Relaxed structures from a DFT study of interstitial N at the coincidence interface of RuAl(110) with Si-terminated 3C-SiC(111)

They can include metastable forms and reference structures, such as a clean host or a free molecule. Learned potentials proposed many of the starting structures, and made any amorphous part.

A periodic cell (Al78C80NRu78Si80), relaxed in r2SCAN with the first 66 atoms held:
317
Lattice="-8.9482 8.4365 0 -5.9655 -12.6547 0 -0.5415 -0.1772 22.9711" pbc="T T T"
Si -8.289 -10.577 20.204
Si -5.266 -9.76 20.234
Si -10.53 -8.459 20.198
Si -4.512 -6.818 20.2
Si -12.781 -6.377 20.186
Si -9.772 -5.571 20.23
Si -6.78 -4.674 20.187
Si -14.988 -4.277 20.176
Si -3.815 -3.89 20.176
Si -11.979 -3.455 20.225
Si -9.026 -2.583 20.207
Si -6.049 -1.75 20.206
Si -3.044 -0.958 20.249
Si -11.249 -0.465 20.199
Si -8.294 0.38 20.213
Si -5.274 1.254 20.211
Si -10.504 2.497 20.154
Si -7.533 3.328 20.23
Si -9.776 5.386 20.202
Si -7.515 -7.658 20.253
C -7.003 -9.369 20.807
C -9.242 -7.257 20.842
C -3.278 -5.556 20.793
C -11.516 -5.171 20.834
C -8.513 -4.281 20.769
C -5.529 -3.414 20.829
C -2.553 -2.675 20.818
C -10.742 -2.168 20.755
C -12.961 -0.067 20.777
C -10.011 0.809 20.804
C -7.011 1.589 20.839
C -9.258 3.713 20.79
C -6.299 4.602 20.774
C -8.579 6.693 20.828
C -6.235 -6.356 20.936
C -13.73 -3.068 20.883
C -7.768 -1.312 20.882
C -4.812 -0.457 20.858
C -1.851 0.372 20.894
C -4.04 2.533 20.858
Ru -6.372 -0.106 22.499
Ru -6.388 -4.475 22.636
Ru -15.377 -4.432 22.608
Ru -3.488 -0.151 22.619
Ru -9.481 -8.559 22.699
Ru -6.478 -8.618 22.744
Ru -3.326 -4.41 22.695
Ru -9.369 -4.341 22.678
Ru -9.439 -0.077 22.74
Al -11.008 1.851 22.734
Al -10.937 -6.439 22.801
Ru -12.351 -4.352 22.76
Al -4.968 -2.362 22.795
Al -2.024 -2.256 22.817
Al -10.909 -2.214 22.808
Al -7.884 -2.237 22.832
Al -7.847 1.945 22.787
Ru -6.439 4.141 22.818
Al -7.944 6.161 22.79
Al -7.885 -10.7 22.891
Al -7.975 -6.51 22.857
Al -4.991 -6.472 22.894
Al -13.923 -2.303 22.874
Ru -12.575 -0.149 22.872
Al -4.851 2.02 22.853
Ru -9.382 3.953 22.886
Al -7.375 -4.181 1.827
Al -4.397 -4.201 1.833
Ru -5.885 -2.081 1.832
Al -4.428 0.024 1.846
Ru -5.884 2.131 1.847
Ru -8.907 2.186 1.812
Ru -8.891 6.325 1.831
Ru -5.911 -10.542 1.907
Al -10.327 -8.407 1.901
Al -7.42 -8.406 1.861
Ru -11.866 -6.299 1.893
Ru -8.904 -6.266 1.885
Ru -5.924 -6.3 1.926
Al -13.367 -4.199 1.893
Al -10.411 -4.166 1.906
Ru -11.878 -2.054 1.885
Ru -8.875 -2.083 1.855
Ru -2.941 -2.06 1.859
Al -10.338 0.023 1.9
Al -7.383 0.031 1.855
Al -1.405 0.003 1.881
Ru -11.876 2.107 1.895
Ru -2.898 2.101 1.9
Al -10.464 4.259 1.949
Al -4.489 -8.417 1.981
Al -7.356 4.254 1.984
Al -7.386 -10.534 4.029
Ru -8.876 -8.413 3.983
Ru -5.941 -8.417 4.02
Al -10.385 -6.295 3.999
Al -7.41 -6.291 4.006
Al -4.424 -6.305 4.03
Ru -14.86 -4.206 3.987
Ru -11.894 -4.192 3.989
Ru -8.889 -4.177 3.959
Ru -5.904 -4.181 3.957
Ru -2.963 -4.189 3.997
Al -13.376 -2.079 4.026
Al -10.396 -2.071 3.989
Al -7.4 -2.072 3.975
Al -4.413 -2.074 3.995
Al -1.443 -2.088 3.991
Ru -11.883 0.035 4.006
Ru -8.894 0.044 3.967
Ru -5.913 0.027 3.951
Ru -2.922 0.016 3.977
Al -10.399 2.143 3.984
Al -7.425 2.144 3.957
Al -4.41 2.129 3.982
Ru -8.918 4.246 3.99
Ru -5.892 4.244 3.992
Al -7.422 6.345 3.989
Al -10.394 -4.182 6.045
Al -7.409 -4.181 6.046
Ru -5.927 2.138 6.047
Al -10.378 -8.41 6.064
Al -7.412 -8.421 6.114
Al -4.435 -8.397 6.113
Ru -11.902 -6.291 6.089
Ru -8.888 -6.295 6.091
Ru -5.929 -6.304 6.137
Al -13.399 -4.187 6.094
Al -4.43 -4.193 6.106
Ru -11.896 -2.066 6.133
Ru -8.92 -2.071 6.081
Ru -5.914 -2.088 6.087
Ru -2.923 -2.087 6.14
Al -10.41 0.037 6.082
Al -7.416 0.034 6.057
Al -4.425 0.015 6.054
Al -1.435 0.019 6.099
Ru -2.929 2.107 6.096
Ru -11.884 2.156 6.139
Ru -8.941 2.156 6.085
Al -7.423 4.249 6.053
Al -10.41 4.255 6.103
Ru -8.915 6.348 6.133
Ru -5.912 -10.517 6.156
Al -10.385 -6.298 8.14
Ru -8.92 -4.196 8.122
Al -7.433 -2.088 8.123
Ru -5.906 0.013 8.143
Al -7.447 2.121 8.086
Al -4.467 2.125 8.097
Ru -5.951 4.27 8.133
Al -7.434 -10.535 8.222
Ru -8.921 -8.431 8.178
Ru -5.926 -8.371 8.248
Ru -14.886 -4.213 8.233
Ru -11.877 -4.175 8.154
Ru -5.961 -4.245 8.19
Al -4.441 -2.147 8.207
Al -10.425 -2.044 8.218
Ru -8.928 0.046 8.158
Ru -2.96 -0.024 8.219
Ru -11.904 0.099 8.239
Ru -8.889 4.278 8.211
Al -7.449 -6.325 8.263
Al -4.439 -6.289 8.284
Ru -2.924 -4.185 8.265
Al -13.361 -2.053 8.28
Al -1.442 -2.085 8.324
Al -10.381 2.159 8.294
Al -7.417 6.397 8.252
Al -10.463 -8.367 10.127
Al -7.384 -0.036 10.118
Ru -6.028 2.25 10.147
Al -7.463 -8.46 10.194
Al -7.555 -4.214 10.181
Al -4.526 -4.21 10.153
Al -13.289 -4.088 10.179
Al -10.35 -4.079 10.183
Al -4.441 -0.302 10.208
Al -10.403 0.098 10.216
Al -1.525 0.062 10.237
Al -10.271 4.21 10.208
Al -7.422 4.415 10.208
Al -4.452 -8.426 10.275
Ru -11.844 -6.249 10.334
Ru -6.025 -2.153 10.275
Ru -8.889 -2.062 10.276
Ru -3.065 2.167 10.341
Ru -5.943 -10.528 10.363
Ru -9.069 -6.279 10.361
Ru -11.839 -2.039 10.45
Ru -8.728 2.109 10.481
Ru -11.959 2.222 10.64
Ru -6.085 -6.287 10.825
Ru -8.847 6.56 10.773
Ru -2.904 -2.312 10.866
N -4.728 1.221 11.186
Si -10.383 2.397 12.516
Si -8.301 -10.519 12.614
Si -5.352 -9.777 12.579
Si -4.491 -6.834 12.605
Si -12.717 -6.376 12.554
Si -9.729 -5.504 12.578
Si -15.005 -4.188 12.613
Si -11.987 -3.295 12.614
Si -9.02 -2.536 12.617
Si -6.05 -1.664 12.596
Si -11.3 -0.589 12.624
Si -8.294 0.452 12.638
Si -7.571 3.255 12.603
Si -10.519 -8.478 12.716
Si -7.565 -7.576 12.666
Si -6.768 -4.623 12.678
Si -3.834 -3.794 12.655
Si -3.094 -0.82 12.742
Si -9.782 5.42 12.664
Si -5.214 1.269 12.851
C -3.258 -5.519 13.134
C -6.261 -6.348 13.207
C -11.493 -5.059 13.196
C -2.553 -2.552 13.233
C -8.51 6.72 13.168
C -7.054 -9.273 13.293
C -9.282 -7.194 13.311
C -8.504 -4.237 13.286
C -5.531 -3.377 13.303
C -13.743 -2.993 13.307
C -7.77 -1.259 13.287
C -13.024 -0.08 13.269
C -1.822 0.423 13.287
C -10.041 0.737 13.29
C -6.99 1.637 13.339
C -9.285 3.741 13.285
C -6.321 4.58 13.253
C -10.716 -2.172 13.401
C -4.798 -0.451 13.385
C -4.028 2.544 13.434
Si -3.282 -5.548 15.103
Si -11.506 -5.091 15.123
Si -8.53 6.706 15.13
Si -7.046 -9.298 15.179
Si -9.273 -7.202 15.197
Si -6.272 -6.371 15.157
Si -8.519 -4.246 15.169
Si -5.543 -3.402 15.18
Si -13.75 -2.99 15.174
Si -2.577 -2.564 15.176
Si -10.748 -2.158 15.226
Si -7.78 -1.283 15.176
Si -4.802 -0.452 15.24
Si -13.009 -0.063 15.155
Si -1.821 0.407 15.182
Si -10.024 0.769 15.164
Si -7.024 1.65 15.212
Si -9.282 3.744 15.158
Si -6.304 4.593 15.156
Si -4.041 2.525 15.269
C -5.019 -5.115 15.741
C -6.538 -10.997 15.8
C -5.783 -8.055 15.795
C -11.022 -6.785 15.773
C -8.004 -5.945 15.786
C -13.254 -4.696 15.761
C -10.255 -3.861 15.818
C -7.269 -2.986 15.8
C -4.29 -2.153 15.818
C -12.5 -1.742 15.812
C -1.318 -1.31 15.763
C -9.504 -0.893 15.83
C -6.531 -0.038 15.846
C -3.543 0.806 15.847
C -11.76 1.211 15.761
C -8.778 2.054 15.785
C -5.794 2.924 15.835
C -11.021 4.171 15.75
C -8.041 5.016 15.768
C -8.755 -8.875 15.858
Si -6.537 -11 17.687
Si -8.763 -8.881 17.729
Si -5.78 -8.066 17.699
Si -11.022 -6.792 17.675
Si -8.014 -5.956 17.692
Si -5.032 -5.122 17.655
Si -13.252 -4.692 17.665
Si -10.262 -3.856 17.704
Si -7.277 -2.993 17.686
Si -4.298 -2.16 17.703
Si -12.496 -1.739 17.694
Si -1.321 -1.322 17.682
Si -9.513 -0.888 17.696
Si -6.537 -0.034 17.718
Si -3.547 0.803 17.723
Si -11.757 1.206 17.661
Si -8.772 2.053 17.677
Si -5.793 2.924 17.705
Si -11.021 4.163 17.66
Si -8.037 5.005 17.674
C -8.266 -10.592 18.33
C -5.278 -9.769 18.321
C -10.508 -8.471 18.306
C -7.497 -7.628 18.348
C -4.537 -6.8 18.3
C -12.768 -6.38 18.291
C -9.759 -5.552 18.32
C -6.759 -4.695 18.29
C -14.997 -4.266 18.291
C -3.802 -3.856 18.283
C -12.009 -3.444 18.312
C -9 -2.583 18.315
C -6.028 -1.733 18.325
C -3.054 -0.901 18.343
C -11.247 -0.474 18.291
C -8.27 0.369 18.325
C -5.278 1.232 18.332
C -10.512 2.47 18.267
C -7.529 3.31 18.313
C -9.772 5.421 18.288

A periodic cell (Al78C80NRu78Si80), relaxed in r2SCAN with the first 66 atoms held:
317
Lattice="-8.9482 8.4365 0 -5.9655 -12.6547 0 -0.5415 -0.1772 22.9711" pbc="T T T"
Si -8.289 -10.577 20.204
Si -5.266 -9.76 20.234
Si -10.53 -8.459 20.198
Si -4.512 -6.818 20.2
Si -12.781 -6.377 20.186
Si -9.772 -5.571 20.23
Si -6.78 -4.674 20.187
Si -14.988 -4.277 20.176
Si -3.815 -3.89 20.176
Si -11.979 -3.455 20.225
Si -9.026 -2.583 20.207
Si -6.049 -1.75 20.206
Si -3.044 -0.958 20.249
Si -11.249 -0.465 20.199
Si -8.294 0.38 20.213
Si -5.274 1.254 20.211
Si -10.504 2.497 20.154
Si -7.533 3.328 20.23
Si -9.776 5.386 20.202
Si -7.515 -7.658 20.253
C -7.003 -9.369 20.807
C -9.242 -7.257 20.842
C -3.278 -5.556 20.793
C -11.516 -5.171 20.834
C -8.513 -4.281 20.769
C -5.529 -3.414 20.829
C -2.553 -2.675 20.818
C -10.742 -2.168 20.755
C -12.961 -0.067 20.777
C -10.011 0.809 20.804
C -7.011 1.589 20.839
C -9.258 3.713 20.79
C -6.299 4.602 20.774
C -8.579 6.693 20.828
C -6.235 -6.356 20.936
C -13.73 -3.068 20.883
C -7.768 -1.312 20.882
C -4.812 -0.457 20.858
C -1.851 0.372 20.894
C -4.04 2.533 20.858
Ru -6.372 -0.106 22.499
Ru -6.388 -4.475 22.636
Ru -15.377 -4.432 22.608
Ru -3.488 -0.151 22.619
Ru -9.481 -8.559 22.699
Ru -6.478 -8.618 22.744
Ru -3.326 -4.41 22.695
Ru -9.369 -4.341 22.678
Ru -9.439 -0.077 22.74
Al -11.008 1.851 22.734
Al -10.937 -6.439 22.801
Ru -12.351 -4.352 22.76
Al -4.968 -2.362 22.795
Al -2.024 -2.256 22.817
Al -10.909 -2.214 22.808
Al -7.884 -2.237 22.832
Al -7.847 1.945 22.787
Ru -6.439 4.141 22.818
Al -7.944 6.161 22.79
Al -7.885 -10.7 22.891
Al -7.975 -6.51 22.857
Al -4.991 -6.472 22.894
Al -13.923 -2.303 22.874
Ru -12.575 -0.149 22.872
Al -4.851 2.02 22.853
Ru -9.382 3.953 22.886
Al -7.372 -4.167 1.826
Al -4.395 -4.187 1.835
Ru -5.883 -2.066 1.833
Al -4.426 0.038 1.846
Ru -8.904 2.203 1.815
Ru -8.89 6.342 1.833
Ru -5.91 -10.526 1.905
Al -10.327 -8.39 1.901
Al -7.422 -8.391 1.86
Ru -11.864 -6.28 1.895
Ru -8.903 -6.25 1.887
Ru -5.923 -6.284 1.929
Al -13.368 -4.184 1.893
Al -10.406 -4.15 1.905
Ru -8.871 -2.066 1.853
Ru -11.877 -2.039 1.883
Ru -2.938 -2.045 1.859
Al -10.334 0.039 1.898
Al -7.377 0.047 1.853
Al -1.406 0.019 1.882
Ru -11.87 2.125 1.903
Ru -5.883 2.149 1.852
Ru -2.901 2.118 1.901
Al -4.484 -8.399 1.981
Al -10.458 4.277 1.952
Al -7.354 4.273 1.986
Al -7.388 -10.501 4.017
Ru -8.88 -8.384 3.984
Ru -5.94 -8.382 4.014
Al -10.385 -6.263 4.007
Al -7.414 -6.261 4.013
Al -4.419 -6.273 4.032
Ru -14.862 -4.173 3.984
Ru -11.891 -4.156 3.987
Ru -5.899 -4.153 3.958
Ru -2.953 -4.159 4.001
Ru -8.883 -4.148 3.958
Al -1.439 -2.057 3.994
Al -13.374 -2.043 4.02
Al -10.384 -2.039 3.974
Al -7.388 -2.041 3.973
Al -4.407 -2.046 4
Ru -2.924 0.048 3.98
Ru -11.869 0.072 4.007
Ru -8.881 0.077 3.964
Ru -5.904 0.056 3.952
Al -10.374 2.176 4.008
Al -7.419 2.175 3.971
Al -4.417 2.161 3.993
Ru -8.909 4.279 3.998
Ru -5.89 4.275 3.994
Al -7.414 6.378 3.994
Al -10.379 -4.131 6.032
Al -7.413 -4.136 6.047
Ru -5.923 -10.465 6.138
Al -10.388 -8.361 6.075
Al -7.413 -8.362 6.108
Al -4.438 -8.344 6.095
Ru -11.9 -6.237 6.105
Ru -8.897 -6.25 6.106
Ru -5.922 -6.248 6.136
Al -13.4 -4.125 6.074
Al -4.421 -4.143 6.106
Ru -11.873 -1.997 6.112
Ru -8.91 -2.017 6.067
Ru -5.904 -2.045 6.091
Al -10.374 0.103 6.08
Al -7.398 0.078 6.065
Al -4.411 0.06 6.066
Al -1.448 0.066 6.095
Ru -11.872 2.205 6.145
Ru -8.896 2.204 6.135
Ru -5.933 2.182 6.072
Ru -2.927 2.165 6.092
Al -10.393 4.296 6.116
Al -7.411 4.297 6.068
Ru -8.907 6.397 6.136
Ru -2.911 -2.045 6.15
Ru -11.879 -4.088 8.094
Ru -8.921 -4.125 8.135
Al -7.441 -2.014 8.104
Ru -5.878 0.063 8.15
Al -4.453 2.19 8.092
Al -7.446 -10.467 8.216
Ru -8.922 -8.358 8.178
Ru -5.928 -8.305 8.233
Al -10.389 -6.227 8.18
Ru -5.961 -4.173 8.181
Ru -14.901 -4.149 8.207
Al -4.407 -2.07 8.227
Al -13.369 -1.975 8.212
Al -10.375 -1.961 8.203
Ru -2.948 0.04 8.242
Ru -8.887 0.133 8.184
Ru -11.888 0.181 8.202
Al -7.362 2.203 8.242
Ru -8.875 4.326 8.232
Ru -5.943 4.333 8.164
Al -7.447 -6.254 8.257
Al -4.442 -6.219 8.284
Ru -2.926 -4.136 8.267
Al -1.441 -2.038 8.342
Al -10.363 2.234 8.306
Al -7.43 6.449 8.259
Al -10.477 -8.236 10.138
Al -13.409 -4.011 10.134
Al -7.479 -8.419 10.178
Al -4.448 -8.311 10.25
Al -7.518 -4.139 10.183
Al -4.563 -4.13 10.155
Al -10.265 -4.019 10.211
Ru -6.017 -2.046 10.233
Al -7.285 0.134 10.178
Al -10.395 0.201 10.213
Al -10.258 4.275 10.218
Al -7.347 4.348 10.212
Ru -5.912 -10.432 10.321
Ru -11.925 -6.111 10.32
Ru -8.835 -1.962 10.291
Ru -11.836 -1.821 10.28
Al -4.449 -0.098 10.277
Al -1.501 0.112 10.262
Ru -5.682 2.166 10.343
Ru -3.044 2.178 10.349
Ru -9.021 -6.222 10.385
Ru -8.76 2.153 10.521
Ru -11.975 2.348 10.685
Ru -8.871 6.536 10.724
Ru -6.084 -6.255 10.825
Ru -2.935 -2.257 10.824
N -11.864 -3.799 11.151
Si -10.388 2.388 12.532
Si -8.279 -10.569 12.6
Si -5.327 -9.814 12.568
Si -4.506 -6.851 12.612
Si -12.672 -6.432 12.593
Si -9.742 -5.562 12.624
Si -14.998 -4.251 12.629
Si -3.84 -3.808 12.639
Si -9.03 -2.573 12.613
Si -6.066 -1.687 12.57
Si -11.311 -0.628 12.598
Si -5.342 1.302 12.631
Si -7.597 3.218 12.605
Si -10.547 -8.568 12.678
Si -7.57 -7.623 12.664
Si -6.782 -4.657 12.684
Si -3.119 -0.805 12.705
Si -8.323 0.433 12.654
Si -9.785 5.418 12.661
Si -11.974 -3.52 12.832
C -3.271 -5.535 13.13
C -6.275 -6.382 13.208
C -2.571 -2.549 13.204
C -8.49 6.679 13.18
C -7.041 -9.321 13.283
C -9.295 -7.267 13.296
C -8.515 -4.269 13.297
C -5.545 -3.398 13.286
C -13.731 -3.043 13.307
C -7.79 -1.289 13.278
C -4.839 -0.417 13.291
C -13.025 -0.106 13.256
C -1.809 0.389 13.284
C -10.073 0.705 13.287
C -9.304 3.736 13.295
C -6.326 4.52 13.262
C -11.465 -5.198 13.384
C -10.751 -2.238 13.367
C -7.056 1.614 13.375
C -4.04 2.459 13.365
Si -3.291 -5.56 15.101
Si -13.011 -0.082 15.148
Si -8.521 6.68 15.142
Si -7.043 -9.329 15.171
Si -9.281 -7.247 15.194
Si -6.28 -6.392 15.158
Si -11.492 -5.161 15.225
Si -8.526 -4.269 15.18
Si -5.55 -3.415 15.165
Si -13.753 -3.019 15.186
Si -2.587 -2.571 15.156
Si -10.754 -2.187 15.216
Si -7.789 -1.307 15.168
Si -4.822 -0.443 15.177
Si -1.819 0.381 15.177
Si -10.038 0.752 15.163
Si -7.046 1.627 15.215
Si -4.047 2.473 15.22
Si -9.291 3.731 15.164
Si -6.303 4.555 15.161
C -5.028 -5.128 15.735
C -11.034 4.163 15.745
C -6.537 -11.024 15.8
C -8.76 -8.92 15.836
C -5.786 -8.077 15.789
C -11.014 -6.848 15.826
C -8.015 -5.975 15.781
C -13.255 -4.721 15.792
C -10.254 -3.88 15.843
C -7.274 -3.006 15.798
C -4.304 -2.149 15.782
C -12.503 -1.761 15.806
C -1.317 -1.332 15.759
C -9.515 -0.916 15.818
C -6.541 -0.06 15.834
C -3.546 0.776 15.829
C -11.771 1.197 15.759
C -8.798 2.038 15.794
C -5.791 2.886 15.825
C -8.038 4.991 15.776
Si -6.539 -11.014 17.688
Si -8.767 -8.905 17.717
Si -5.783 -8.079 17.696
Si -11.018 -6.824 17.701
Si -8.019 -5.973 17.69
Si -5.036 -5.129 17.651
Si -13.257 -4.706 17.682
Si -10.259 -3.864 17.719
Si -7.279 -3.004 17.685
Si -4.305 -2.162 17.683
Si -12.497 -1.751 17.693
Si -1.324 -1.335 17.68
Si -9.517 -0.9 17.691
Si -6.54 -0.048 17.709
Si -3.552 0.786 17.71
Si -11.763 1.198 17.66
Si -8.78 2.043 17.679
Si -5.79 2.903 17.698
Si -11.028 4.157 17.656
Si -8.037 4.99 17.678
C -8.269 -10.61 18.326
C -5.279 -9.78 18.319
C -10.505 -8.498 18.316
C -7.503 -7.645 18.341
C -4.543 -6.808 18.299
C -12.768 -6.394 18.3
C -9.761 -5.565 18.327
C -6.764 -4.708 18.288
C -15.002 -4.278 18.296
C -3.809 -3.859 18.275
C -12.01 -3.453 18.318
C -8.999 -2.59 18.319
C -6.031 -1.743 18.321
C -3.057 -0.913 18.337
C -11.25 -0.482 18.289
C -8.274 0.358 18.32
C -5.28 1.215 18.329
C -10.519 2.464 18.268
C -7.528 3.296 18.312
C -9.773 5.41 18.288
